Relaxed surfaces of Na2TiTeO6 (R3)

Miller indices refer to the conventional cell with roughly a = 5.2 Å, c = 15.8 Å. A slab's termination, or an adsorbate's site, needn't be the most stable one. Unless it was free, the lattice is the bulk crystal's, which may come from another functional.

A (0001) slab (6 Na, 18 O, 3 Te and 3 Ti atoms), relaxed in r2SCAN with the first 12 atoms held:
30
Lattice="5.224 0 0 -2.612 4.5241 0 0 0 29.6884" pbc="T T F"
Na 0 0 11.818
Na 0 3.016 12.64
O 1.542 0.198 13.806
O 4.282 1.237 13.806
O 2.012 3.09 13.806
Ti 2.612 1.508 14.713
Te 0 0 15
O 3.614 0.272 15.99
O 1.04 1.258 15.99
O 3.182 2.994 15.99
Na 0 3.016 17.048
Na 2.612 1.508 17.87
Na 0 0 7.675
O 2.037 0.048 8.517
O 4.163 1.74 8.517
O 1.635 2.735 8.517
Ti 0 3.016 9.5
Te 2.612 1.508 9.671
O 1.008 1.754 10.698
O -1.597 2.774 10.698
O 0.589 4.52 10.698
O -0.599 1.565 19.018
O 1.556 3.223 19.018
O -0.958 4.26 19.018
Ti 0 0 20.031
Te 0 3.016 20.17
O 0.564 1.512 21.207
O -1.584 3.28 21.207
O 1.021 4.256 21.207
Na 2.612 1.508 22.05

A (11-20) slab (8 Na, 24 O, 4 Te and 4 Ti atoms), relaxed in r2SCAN with the first 16 atoms held:
40
Lattice="6.0374 0 0 1.5173 7.8382 0 0 0 24.7658" pbc="T T F"
O 5.909 3.323 10.492
Na 4.904 1.087 11.092
Te 1.623 2.677 11.092
Ti 5.905 5.146 11.092
Na 2.602 6.723 11.092
O 1.717 4.497 11.661
O 3.109 2.082 12.132
O 6.394 6.855 12.094
O 0.687 1.909 12.634
O 4.984 4.928 12.761
O 3.649 7.242 13.104
Ti 2.127 1.227 13.704
Na 4.863 2.804 13.704
Na 2.644 5.006 13.704
Te 5.401 6.596 13.704
O 3.977 0.578 14.273
O 5.495 5.245 7.328
O 1.034 2.127 7.445
Na 1.689 4.559 7.972
O 3.439 7.14 7.96
Na 5.013 2.826 8.329
Ti 1.936 1.179 8.504
Te 5.155 6.541 8.556
O 3.977 0.577 8.663
O 2.631 2.887 9.479
O 6.758 6.108 9.567
O 4.351 5.719 10.07
O 1.129 0.991 10.217
O 6.973 6.019 14.634
O 2.698 2.936 14.669
O 1.129 1.111 15.331
O 4.566 5.869 15.289
Te 1.68 2.777 16.255
O 5.888 3.276 16.277
Ti 6.229 5.415 16.31
Na 2.842 6.869 16.522
Na 4.603 1.104 16.61
O 1.963 4.609 16.686
O 6.415 6.741 17.323
O 2.572 1.888 17.543

A (2-1-13) slab (10 Na, 30 O, 5 Te and 5 Ti atoms), relaxed in r2SCAN with the first 16 atoms held:
50
Lattice="6.0374 0 0 2.2601 8.7614 0 0 0 26.1367" pbc="T T F"
O 3.977 0.251 11.116
O 4.877 3.672 11.15
Na 1.085 2.835 11.716
Na 7.164 5.939 12.084
O 3.466 5.131 12.575
O 4.392 8.491 12.689
Te 3.883 0.556 12.999
O 2.947 2.279 12.995
O 5.369 1.752 13.066
Ti 4.388 3.54 13.127
O 6.237 4.34 13.453
O 7.137 7.761 13.487
Na 3.345 6.924 14.053
Na 1.127 1.267 14.42
O 3.466 0.459 14.912
O 4.392 3.819 15.026
O 0.342 0.21 7.505
Na 5.099 6.329 7.654
O 7.233 5.549 7.878
O 2.953 2.335 8.003
Te 1.555 1.167 8.44
O 6.608 2.833 8.524
Ti 1.942 4.188 8.558
O 3.86 4.873 8.789
O 5.012 8.438 8.833
Na 7.392 7.6 9.085
Na 4.692 2.078 9.505
O 1.121 0.933 10.283
O 2.083 4.375 10.46
O 2.959 6.938 10.63
Te 3.844 5.204 10.659
O 5.367 6.383 10.681
Ti 4.479 8.152 10.778
Te 6.114 4.652 15.344
O 1.574 5.837 15.41
O 5.183 6.388 15.417
Ti 6.642 7.633 15.439
O 1.112 3.081 15.709
O 2.501 8.401 15.659
Na 3.717 2.049 16.719
Na 3.241 5.225 16.89
O 5.78 4.488 17.265
O 6.783 7.972 17.327
O 1.798 1.079 17.388
Te 2.55 8.712 17.513
Ti 0.958 2.903 17.619
O 5.524 1.538 18.172
O 2.342 3.603 18.258
Na 5.464 6.558 18.419
O 3.271 7.275 18.366

A (01-12) slab (6 Na, 18 O, 3 Te and 3 Ti atoms), relaxed in r2SCAN with the first 10 atoms held:
30
Lattice="5.224 0 0 0 6.0374 0 0 0 25.4034" pbc="T T F"
O 3.182 1.717 11.329
Na 0 2.644 11.839
O 4.282 4.984 11.76
Ti 2.612 5.905 11.978
O 1.542 4.464 12.66
O 1.04 0.849 12.833
Te 0 5.401 13.428
Na 2.612 2.602 13.556
O 3.614 0.357 13.688
O 4.624 3.649 14.074
O 0.418 3.81 7.38
Na 2.495 4.934 7.679
O 1.601 1.198 7.9
Ti 0.082 2.383 8.232
O 4.109 0.716 8.683
O 3.575 3.17 8.933
Te 2.625 1.604 9.471
Na 5.183 4.997 9.563
O 1.03 2.635 9.89
O 2.009 5.895 10.219
O 0.539 5.456 15.298
Na 2.665 0.27 15.686
O 1.599 2.562 15.654
Ti 5.204 3.645 15.878
O 4.131 2.143 16.525
O 3.657 4.553 16.899
Te 2.549 3.04 17.23
O 1.042 4.157 17.537
Na 0.155 0.362 17.666
O 2.196 1.708 18.406
